Relaxed structures: P6322 SrTa4O11(11-20) on P42/mmc PtS(100)

1 cell of SrTa4O11(11-20) on 6 of PtS(100), with [1-100] along [010]; the film is strained by −0.9% and −3.6% in the plane and +3.0% along its normal. The learned potential PET-MAD placed the film on the substrate, for up to three pairs of terminations. DFT then relaxed up to 6 Å on each side of the interface, with the rest of the substrate held and the rest of the film rigid, and the same atoms of each slab alone.

The strained slab of P6322 SrTa4O11(11-20) alone (132 O, 12 Sr and 48 Ta atoms), relaxed in r2SCAN+rVV10:
192
Lattice="10.4293 0 0 0 12.2425 0 0 0 33.6" pbc="T T F"
O 9.198 10.271 6.771
O 3.523 11.603 6.822
O 5.946 10.064 7.218
O 3.36 8.405 7.442
Ta 4.027 10.157 7.72
O 0.749 8.414 7.822
Ta 7.632 10.659 7.823
O 7.843 0.221 7.888
O 4.407 3.099 7.895
O 0.114 12.176 8.142
O 7.119 5.2 8.229
Ta 0.231 10.197 8.188
Sr 2.432 1.212 8.427
Sr 9.008 6.871 8.425
O 2.143 10.533 8.706
O 2.031 3.74 8.796
O 9.423 4.53 8.772
Ta 2.303 7.319 8.765
O 8.949 9.581 8.963
Ta 9.235 1.122 9.139
O 3.578 5.997 9.096
O 0.857 6.189 9.219
Ta 3.962 3.956 9.351
O 0.238 2.21 9.619
O 7.883 2.356 9.581
O 4.369 10.396 9.617
O 7.035 10.533 9.74
Ta 7.576 4.376 9.75
Ta 0.521 4.231 9.889
O 5.677 4.171 10.191
O 2.459 8.348 10.3
O 0.357 10.255 10.313
O 3.646 2.281 10.389
O 7.76 6.201 10.506
O 9.038 0.031 10.595
Ta 2.304 10.393 10.773
Ta 8.844 10.216 10.934
O 2.55 12.212 10.888
O 8.752 8.424 11.219
Ta 5.596 10.373 11.158
O 9.464 4.131 11.26
O 5.239 0.002 11.416
O 1.636 4.611 11.372
O 5.963 8.484 11.351
Ta 3.786 1.264 11.996
Sr 7.346 1.296 12.025
O 7.273 3.82 12.044
O 3.91 4.642 12.034
Sr 3.811 7.148 12.009
O 3.845 9.913 11.994
Ta 7.379 7.207 12.072
O 7.303 10.82 12.064
O 5.221 2.294 12.714
O 5.911 6.166 12.714
O 1.649 10.325 12.718
O 9.459 10.414 12.818
O 2.465 2.286 12.966
Ta 5.572 4.23 12.976
O 8.654 6.179 13.087
Ta 2.28 4.242 13.211
Ta 8.904 4.245 13.212
O 0.378 4.244 13.45
O 3.666 0.028 13.611
O 8.88 2.34 13.64
O 2.307 6.146 13.642
O 7.519 8.461 13.611
O 5.593 10.366 13.801
Ta 3.69 10.364 14.037
Ta 7.496 10.367 14.036
O 7.772 0.035 14.247
O 3.41 8.455 14.245
Ta 0.379 10.365 14.207
O 4.239 4.218 14.429
O 6.945 4.267 14.429
O 0.058 0.018 14.575
O 0.699 8.467 14.57
Sr 2.164 1.185 15.232
Ta 9.043 1.182 15.233
O 2.085 3.819 15.237
O 9.1 4.67 15.237
Ta 2.144 7.305 15.233
Sr 9.02 7.305 15.233
O 9.101 9.942 15.228
O 2.085 10.789 15.228
O 0.055 2.35 15.892
O 0.702 6.141 15.895
O 6.948 10.34 16.037
O 4.24 10.39 16.036
O 7.771 2.332 16.216
O 3.414 6.157 16.218
Ta 0.377 4.245 16.257
Ta 3.689 4.245 16.427
Ta 7.495 4.242 16.427
O 5.592 4.244 16.666
O 8.881 0.028 16.827
O 2.305 8.461 16.826
O 3.666 2.34 16.855
O 7.522 6.146 16.858
O 0.379 10.366 17.017
Ta 2.281 10.367 17.252
Ta 8.905 10.364 17.252
Ta 5.593 10.365 17.423
O 2.558 0.035 17.463
O 8.624 8.455 17.461
O 9.454 4.218 17.645
O 1.73 4.267 17.645
O 5.272 0.018 17.791
O 5.914 8.467 17.786
Ta 3.828 1.182 18.448
Sr 7.379 1.185 18.448
Sr 3.805 7.305 18.449
Ta 7.359 7.305 18.448
O 3.886 9.942 18.443
O 7.3 10.789 18.444
O 7.3 3.819 18.453
O 3.886 4.67 18.453
O 5.269 2.35 19.107
O 5.916 6.141 19.111
O 1.734 10.34 19.253
O 9.455 10.39 19.252
O 2.557 2.332 19.432
O 8.629 6.157 19.433
Ta 5.592 4.245 19.473
Ta 2.28 4.242 19.643
Ta 8.904 4.245 19.643
O 0.378 4.244 19.881
O 3.666 0.028 20.043
O 7.519 8.461 20.042
O 8.88 2.34 20.071
O 2.307 6.146 20.073
O 5.593 10.366 20.233
Ta 3.69 10.364 20.468
Ta 7.496 10.367 20.467
Ta 0.379 10.365 20.639
O 7.772 0.035 20.679
O 3.41 8.455 20.677
O 0.071 0.054 20.936
O 4.27 4.238 20.908
O 6.912 4.251 20.909
O 0.685 8.431 20.932
Sr 2.183 1.139 21.615
Ta 9.066 1.105 21.621
Ta 2.119 7.381 21.62
Sr 9.002 7.351 21.617
O 2.1 3.751 21.65
O 9.082 4.735 21.651
O 9.023 9.896 21.651
O 2.162 10.835 21.651
O 0.033 2.36 22.273
O 0.72 6.128 22.274
Ta 0.378 4.244 22.52
O 6.893 10.251 22.55
O 4.296 10.48 22.549
O 7.715 2.281 22.667
Ta 7.564 4.113 22.743
Ta 3.617 4.375 22.743
O 3.467 6.208 22.67
O 0.377 10.364 22.968
O 5.591 4.246 23.213
O 8.884 0.081 23.276
O 3.776 2.347 23.29
O 7.409 6.141 23.291
O 2.298 8.409 23.275
Ta 2.25 10.321 23.685
Ta 8.929 10.409 23.683
O 9.498 4.229 23.995
O 1.68 4.257 23.995
Ta 5.592 10.365 24.012
O 2.536 0.109 24.08
O 8.644 8.381 24.081
O 5.231 0.042 24.646
O 5.95 8.443 24.643
Ta 3.784 1.29 24.79
O 7.374 3.809 24.76
O 3.805 4.675 24.757
Ta 7.398 7.197 24.791
O 3.814 9.928 24.934
O 7.367 10.805 24.932
Sr 7.486 1.052 25.195
Ta 5.59 4.244 25.233
Sr 3.697 7.439 25.195
O 1.102 10.248 25.274
O 10.075 10.492 25.274
O 5.266 2.499 25.834
O 5.909 5.988 25.837
Ta 2.164 4.171 25.914
Ta 9.018 4.318 25.913
O 2.701 2.324 26.072
O 8.473 6.163 26.078
O 0.377 4.256 26.48
O 8.425 2.897 26.826
O 2.772 5.578 26.838

The interface (132 O, 84 Pt, 84 S, 12 Sr and 48 Ta atoms), relaxed in r2SCAN+rVV10:
360
Lattice="10.4293 0 0 0 12.2425 0 0 0 57.6" pbc="T T F"
Pt 3.421 9.178 6.839
Pt 6.897 9.178 6.839
Pt 10.373 9.178 6.839
S 3.47 1.526 8.249
S 6.947 1.526 8.249
S 10.423 1.526 8.249
S 3.47 4.583 8.242
S 6.946 4.583 8.242
S 10.422 4.583 8.242
Pt 1.732 0.006 8.406
Pt 5.209 0.006 8.406
Pt 8.685 0.006 8.406
Pt 1.733 6.104 8.401
Pt 5.209 6.104 8.401
Pt 8.686 6.104 8.401
S 3.47 7.591 8.403
S 6.946 7.591 8.403
S 10.423 7.591 8.403
S 3.471 10.763 8.402
S 6.947 10.763 8.402
S 10.424 10.763 8.402
Pt 3.473 3.057 9.972
Pt 6.95 3.057 9.972
Pt 10.426 3.057 9.972
Pt 0 9.179 10.072
Pt 3.476 9.179 10.072
Pt 6.953 9.179 10.072
S 0.001 1.541 11.738
S 3.478 1.541 11.738
S 6.954 1.541 11.738
S 0.003 4.578 11.736
S 3.479 4.578 11.736
S 6.955 4.578 11.736
Pt 1.74 0.011 11.77
Pt 5.216 0.011 11.77
Pt 8.693 0.011 11.77
Pt 1.74 6.108 11.77
Pt 5.216 6.108 11.77
Pt 8.693 6.108 11.77
S 0.001 7.633 11.788
S 3.478 7.633 11.788
S 6.954 7.633 11.788
S 0.003 10.728 11.786
S 3.479 10.728 11.786
S 6.955 10.728 11.786
Pt 0 3.061 13.486
Pt 3.476 3.061 13.486
Pt 6.953 3.061 13.486
Pt 0 9.182 13.486
Pt 3.476 9.182 13.486
Pt 6.953 9.182 13.486
Pt 1.738 0 15.224
Pt 5.215 0 15.224
Pt 8.691 0 15.224
S 0 1.53 15.224
S 3.476 1.53 15.224
S 6.953 1.53 15.224
S 0 4.591 15.224
S 3.476 4.591 15.224
S 6.953 4.591 15.224
Pt 1.738 6.121 15.224
Pt 5.215 6.121 15.224
Pt 8.691 6.121 15.224
S 0 7.652 15.224
S 3.476 7.652 15.224
S 6.953 7.652 15.224
S 0 10.712 15.224
S 3.476 10.712 15.224
S 6.953 10.712 15.224
Pt 0 3.061 16.962
Pt 3.476 3.061 16.962
Pt 6.953 3.061 16.962
Pt 0 9.182 16.962
Pt 3.476 9.182 16.962
Pt 6.953 9.182 16.962
Pt 1.738 0 18.701
Pt 5.215 0 18.701
Pt 8.691 0 18.701
S 0 1.53 18.701
S 3.476 1.53 18.701
S 6.953 1.53 18.701
S 0 4.591 18.701
S 3.476 4.591 18.701
S 6.953 4.591 18.701
Pt 1.738 6.121 18.701
Pt 5.215 6.121 18.701
Pt 8.691 6.121 18.701
S 0 7.652 18.701
S 3.476 7.652 18.701
S 6.953 7.652 18.701
S 0 10.712 18.701
S 3.476 10.712 18.701
S 6.953 10.712 18.701
Pt 0 3.061 20.439
Pt 3.476 3.061 20.439
Pt 6.953 3.061 20.439
Pt 0 9.182 20.439
Pt 3.476 9.182 20.439
Pt 6.953 9.182 20.439
Pt 1.738 0 22.177
Pt 5.215 0 22.177
Pt 8.691 0 22.177
S 0 1.53 22.177
S 3.476 1.53 22.177
S 6.953 1.53 22.177
S 0 4.591 22.177
S 3.476 4.591 22.177
S 6.953 4.591 22.177
Pt 1.738 6.121 22.177
Pt 5.215 6.121 22.177
Pt 8.691 6.121 22.177
S 0 7.652 22.177
S 3.476 7.652 22.177
S 6.953 7.652 22.177
S 0 10.712 22.177
S 3.476 10.712 22.177
S 6.953 10.712 22.177
Pt 0 3.061 23.915
Pt 3.476 3.061 23.915
Pt 6.953 3.061 23.915
Pt 0 9.182 23.915
Pt 3.476 9.182 23.915
Pt 6.953 9.182 23.915
S 3.467 1.52 25.62
S 6.918 1.524 25.639
S 10.404 1.535 25.627
S 0.007 4.63 25.606
S 3.496 4.625 25.6
S 6.96 4.616 25.601
Pt 1.753 6.145 25.632
Pt 5.228 6.142 25.606
Pt 8.699 6.147 25.626
S 10.394 10.717 25.646
Pt 5.191 12.23 25.635
Pt 8.66 0.004 25.65
S 0.012 7.669 25.658
S 3.496 7.675 25.694
S 6.954 7.681 25.694
S 3.466 10.681 25.698
S 6.927 10.697 25.681
Pt 1.718 12.236 25.685
Pt 3.509 3.081 27.314
Pt 6.915 3.103 27.338
Pt 10.378 3.111 27.337
Pt 10.384 9.2 27.395
Pt 3.526 9.189 27.499
Pt 6.877 9.217 27.483
Pt 1.661 12.236 28.74
Pt 8.587 0.047 28.911
S 10.349 1.479 28.878
S 3.361 1.53 28.965
S 7.01 4.662 28.974
Pt 1.758 6.132 28.959
Pt 8.714 6.203 28.955
Pt 5.132 0.091 29.096
S 3.464 4.565 29.057
S 10.413 4.618 29.092
Pt 5.224 6.072 29.135
S 0.062 7.701 29.094
S 3.428 10.779 29.141
S 6.849 10.808 29.134
S 10.325 10.768 29.063
S 6.903 1.673 29.168
S 6.899 7.661 29.224
S 3.508 7.63 29.275
Pt 2.79 3.007 30.55
Pt 7.444 3.371 30.709
Pt 10.26 2.466 30.85
O 8.837 8.799 31.42
O 2.197 1.038 31.531
Ta 8.662 7.065 31.638
O 2.322 4.725 31.705
O 0.12 6.552 31.746
Ta 2.058 6.58 31.755
O 8.292 4.864 32.019
O 7.412 11.46 31.987
O 1.918 8.62 32.115
O 5.212 1.087 32.226
O 7.697 2.521 32.575
Ta 0.319 0.887 32.709
O 6.886 7.132 32.682
Ta 3.521 0.514 32.772
Ta 7.028 0.757 32.771
O 3.721 6.765 32.845
O 3.422 10.95 32.799
O 0.641 11.222 32.786
O 10.274 2.831 33.012
Ta 1.884 9.808 33.508
Sr 8.78 10.05 33.46
O 9.031 0.476 33.634
Ta 8.724 3.981 33.672
O 8.996 7.314 33.681
O 1.894 1.319 33.821
O 1.646 6.384 33.782
Sr 1.833 3.883 33.923
O 0.43 8.892 34.445
O 10.109 5.01 34.48
Ta 7.118 6.994 34.535
O 6.691 0.596 34.631
O 7.414 5.076 34.635
O 3.138 8.824 34.647
O 4.033 0.797 34.676
Ta 3.403 6.909 34.742
Ta 0.101 6.983 34.863
O 5.305 7.004 34.933
O 8.472 2.665 35.166
O 2.051 11.18 35.243
O 7.348 8.828 35.282
O 3.467 5.024 35.362
O 0.183 0.934 35.591
Ta 8.752 0.806 35.726
Ta 2.084 0.73 35.802
O 8.431 11.16 35.909
O 2.407 2.687 36.017
Ta 5.395 0.773 36.122
O 1.572 7.004 36.166
O 5.107 2.679 36.338
O 9.327 6.85 36.27
O 5.72 11.116 36.377
Ta 3.638 3.883 36.928
Sr 7.197 3.952 36.899
O 7.085 6.545 36.944
O 3.734 7.324 36.948
Sr 3.585 9.902 36.86
Ta 7.198 9.918 36.897
O 3.691 0.31 37.011
O 7.142 1.222 36.965
O 5.091 5.023 37.614
O 5.738 8.814 37.617
O 1.555 0.771 37.759
O 9.277 0.82 37.759
O 2.378 5.005 37.939
O 8.45 8.83 37.94
Ta 5.414 6.918 37.979
Ta 2.102 6.915 38.149
Ta 8.726 6.919 38.15
O 0.199 6.917 38.388
O 3.488 2.701 38.549
O 7.341 11.134 38.548
O 8.702 5.013 38.578
O 2.129 8.819 38.58
O 5.415 0.796 38.739
Ta 3.512 0.794 38.975
Ta 7.317 0.798 38.974
Ta 0.2 0.795 39.145
O 7.594 2.708 39.185
O 3.232 11.128 39.183
O 4.061 6.891 39.367
O 6.767 6.94 39.367
O 10.309 2.692 39.513
O 0.521 11.14 39.508
O 8.923 0.373 40.166
O 1.907 1.219 40.166
Sr 1.986 3.858 40.17
Ta 8.865 3.856 40.171
O 1.907 6.492 40.175
O 8.922 7.343 40.175
Ta 1.966 9.978 40.171
Sr 8.842 9.978 40.171
O 10.306 5.023 40.83
O 0.523 8.814 40.833
O 4.062 0.82 40.974
O 6.77 0.771 40.975
O 7.593 5.005 41.154
Ta 0.199 6.918 41.195
O 3.236 8.83 41.155
Ta 3.511 6.919 41.365
Ta 7.317 6.915 41.365
O 5.414 6.917 41.604
O 8.703 2.701 41.765
O 3.487 5.013 41.793
O 7.343 8.819 41.796
O 2.127 11.134 41.764
O 0.2 0.796 41.955
Ta 2.103 0.798 42.189
Ta 8.727 0.794 42.19
Ta 5.415 0.795 42.361
O 2.379 2.708 42.401
O 8.446 11.128 42.399
O 1.552 6.94 42.583
O 9.276 6.891 42.583
O 5.094 2.692 42.728
O 5.735 11.14 42.724
O 3.708 0.373 43.381
O 7.122 1.219 43.382
Ta 3.65 3.856 43.386
Sr 7.201 3.858 43.386
O 7.121 6.492 43.391
O 3.707 7.343 43.391
Sr 3.627 9.978 43.387
Ta 7.18 9.978 43.386
O 5.091 5.023 44.045
O 5.738 8.814 44.049
O 1.555 0.771 44.191
O 9.277 0.82 44.19
O 2.378 5.005 44.37
Ta 5.414 6.918 44.41
O 8.45 8.83 44.371
Ta 2.102 6.915 44.581
Ta 8.726 6.919 44.581
O 0.199 6.917 44.819
O 3.488 2.701 44.98
O 8.702 5.013 45.009
O 2.129 8.819 45.011
O 7.341 11.134 44.98
O 5.415 0.796 45.171
Ta 3.528 0.827 45.364
Ta 7.301 0.767 45.363
Ta 0.201 0.794 45.611
O 7.576 2.688 45.667
O 3.249 11.149 45.667
O 10.322 2.737 45.844
O 0.507 11.093 45.843
O 6.744 6.856 45.872
O 4.079 6.975 45.869
Ta 8.906 3.823 46.505
Sr 1.944 3.909 46.485
Sr 8.882 9.925 46.489
Ta 1.925 10.008 46.506
O 8.849 0.271 46.574
O 1.979 1.321 46.575
O 1.888 6.518 46.586
O 8.938 7.313 46.588
O 4.119 1.034 47.448
O 10.258 5.035 47.351
O 0.569 8.799 47.356
O 6.716 0.558 47.45
O 7.518 4.866 47.585
O 3.307 8.965 47.586
Ta 7.439 6.711 47.772
Ta 0.198 6.917 47.813
Ta 3.385 7.119 47.771
O 0.199 0.795 47.867
O 3.728 4.993 47.959
O 7.094 8.832 47.963
O 8.729 2.634 48.144
O 2.1 11.202 48.144
O 5.408 6.912 48.257
Ta 2.068 0.822 48.566
Ta 8.752 0.77 48.562
Ta 5.414 0.799 48.855
O 1.726 6.783 48.935
O 9.103 7.04 48.938
O 2.345 2.902 49.098
O 8.473 10.93 49.093
O 5.255 2.817 49.297
O 5.573 11.022 49.298
Ta 3.818 3.962 49.436
Ta 7.004 9.868 49.436
O 3.678 0.456 49.837
O 7.148 1.144 49.834
Sr 7.538 3.677 49.841
O 7.022 6.049 49.838
O 3.799 7.795 49.842
Sr 3.296 10.166 49.841
O 0.934 0.7 50.167
O 9.883 0.892 50.166
Ta 5.408 6.917 50.227
O 4.466 5.243 50.765
O 6.348 8.595 50.767

The strained slab of P6322 SrTa4O11(11-20) alone (132 O, 12 Sr and 48 Ta atoms), relaxed in r2SCAN+rVV10:
192
Lattice="10.4293 0 0 0 12.2425 0 0 0 33.6" pbc="T T F"
O 8.388 8.524 6.969
O 2.372 5.269 7.143
O 1.727 0.859 7.575
O 7.301 11.728 7.623
O 8.484 5.029 7.774
O 0.157 6.914 7.762
Ta 8.649 7.008 7.84
Ta 2.125 6.879 7.865
O 2.065 8.9 7.905
O 4.99 1.229 7.975
O 7.574 2.63 8.281
Ta 6.849 0.939 8.536
Ta 3.346 0.57 8.602
O 10.204 2.703 8.731
O 3.39 11.027 8.691
O 3.821 6.956 8.849
O 6.828 7.045 8.762
O 0.444 11.168 8.902
Ta 0.276 0.878 8.99
Sr 8.552 10.12 9.128
Ta 8.662 3.938 9.299
Sr 1.875 3.955 9.418
O 8.812 0.482 9.46
Ta 1.845 9.869 9.492
O 1.736 6.354 9.695
O 8.933 7.561 9.681
O 1.967 1.497 9.773
O 10.128 5.025 10.107
O 0.485 8.79 10.277
O 6.597 0.692 10.435
O 7.49 5.03 10.434
O 3.99 0.779 10.514
Ta 7.127 6.962 10.608
O 3.114 8.862 10.601
Ta 0.081 6.891 10.704
Ta 3.423 6.941 10.741
O 8.497 2.673 10.976
O 5.309 6.933 11.013
O 0.144 0.864 11.133
O 2.046 11.236 11.099
O 3.414 5.003 11.178
O 7.261 8.861 11.164
Ta 8.641 0.837 11.532
Ta 2.106 0.805 11.695
O 8.35 11.182 11.716
O 2.292 2.739 11.892
Ta 5.355 0.799 11.953
O 1.51 6.973 12.016
O 9.261 6.777 12.075
O 5.039 2.699 12.173
O 5.674 11.151 12.222
Sr 7.185 3.936 12.734
O 7.095 1.254 12.791
Ta 3.58 3.906 12.789
O 7.062 6.526 12.799
O 3.661 7.366 12.818
Sr 3.556 9.955 12.782
Ta 7.153 9.96 12.764
O 3.658 0.335 12.862
O 5.043 5.042 13.463
O 5.69 8.832 13.467
O 1.507 0.789 13.609
O 9.229 0.839 13.608
O 2.33 5.023 13.788
Ta 5.365 6.936 13.829
O 8.402 8.848 13.789
Ta 2.054 6.933 13.999
Ta 8.678 6.937 13.999
O 0.151 6.935 14.238
O 3.439 2.719 14.399
O 8.654 5.031 14.427
O 2.08 8.837 14.43
O 7.293 11.153 14.398
O 5.367 0.814 14.589
Ta 3.463 0.812 14.824
Ta 7.269 0.816 14.823
Ta 0.152 0.813 14.995
O 7.545 2.727 15.035
O 3.183 11.146 15.033
O 4.013 6.909 15.217
O 6.719 6.958 15.216
O 10.26 2.71 15.362
O 0.472 11.158 15.358
O 8.875 0.391 16.015
O 1.859 1.237 16.015
Sr 1.938 3.876 16.02
Ta 8.816 3.874 16.02
O 1.858 6.51 16.025
O 8.874 7.361 16.025
Ta 1.917 9.996 16.02
Sr 8.793 9.996 16.02
O 10.257 5.042 16.679
O 0.475 8.832 16.683
O 4.014 0.839 16.824
O 6.722 0.789 16.825
O 7.544 5.023 17.004
Ta 0.151 6.936 17.044
O 3.187 8.848 17.005
Ta 3.463 6.937 17.215
Ta 7.268 6.933 17.215
O 5.366 6.935 17.453
O 8.654 2.719 17.614
O 3.439 5.031 17.643
O 7.295 8.837 17.645
O 2.078 11.153 17.614
O 0.152 0.814 17.805
Ta 2.054 0.816 18.039
Ta 8.678 0.812 18.04
Ta 5.367 0.813 18.211
O 8.398 11.146 18.248
O 2.331 2.727 18.251
O 9.227 6.909 18.433
O 1.504 6.958 18.432
O 5.046 2.71 18.578
O 5.687 11.158 18.573
O 3.66 0.391 19.231
O 7.073 1.237 19.231
Ta 3.602 3.874 19.236
Sr 7.152 3.876 19.235
O 7.073 6.51 19.241
O 3.659 7.361 19.241
Sr 3.579 9.996 19.236
Ta 7.132 9.996 19.236
O 5.043 5.042 19.895
O 5.69 8.832 19.899
O 1.507 0.789 20.04
O 9.229 0.839 20.04
O 2.33 5.023 20.22
O 8.402 8.848 20.221
Ta 5.365 6.936 20.26
Ta 2.054 6.933 20.43
Ta 8.678 6.937 20.431
O 0.151 6.935 20.669
O 3.439 2.719 20.83
O 7.293 11.153 20.829
O 8.654 5.031 20.859
O 2.08 8.837 20.861
O 5.367 0.814 21.02
Ta 3.48 0.845 21.213
Ta 7.252 0.785 21.212
Ta 0.153 0.812 21.461
O 7.528 2.706 21.517
O 3.2 11.167 21.517
O 10.273 2.755 21.693
O 6.696 6.875 21.721
O 4.031 6.993 21.718
O 0.459 11.111 21.692
Sr 1.895 3.927 22.334
Sr 8.834 9.943 22.338
O 8.801 0.289 22.423
O 1.931 1.339 22.425
Ta 8.858 3.841 22.355
O 1.839 6.536 22.436
O 8.89 7.331 22.438
Ta 1.877 10.026 22.355
O 10.209 5.053 23.2
O 0.52 8.817 23.206
O 6.668 0.577 23.3
O 4.07 1.052 23.298
O 7.47 4.884 23.435
O 3.259 8.983 23.436
Ta 7.391 6.729 23.621
Ta 3.336 7.137 23.621
O 0.15 0.813 23.717
Ta 0.149 6.936 23.663
O 3.68 5.011 23.808
O 7.045 8.85 23.813
O 8.681 2.652 23.993
O 2.052 11.22 23.994
O 5.36 6.93 24.107
Ta 2.02 0.84 24.416
Ta 8.704 0.788 24.412
Ta 5.365 0.817 24.704
O 1.678 6.801 24.785
O 9.054 7.058 24.788
O 2.296 2.92 24.947
O 8.425 10.948 24.942
O 5.207 2.835 25.147
O 5.525 11.04 25.148
Ta 3.769 3.981 25.285
Ta 6.956 9.886 25.286
O 3.63 0.474 25.686
O 7.1 1.162 25.683
Sr 7.49 3.695 25.691
O 6.973 6.067 25.688
O 3.751 7.813 25.692
Sr 3.248 10.184 25.69
O 0.886 0.718 26.017
O 9.835 0.91 26.015
Ta 5.359 6.936 26.077
O 4.417 5.261 26.614
O 6.299 8.613 26.617
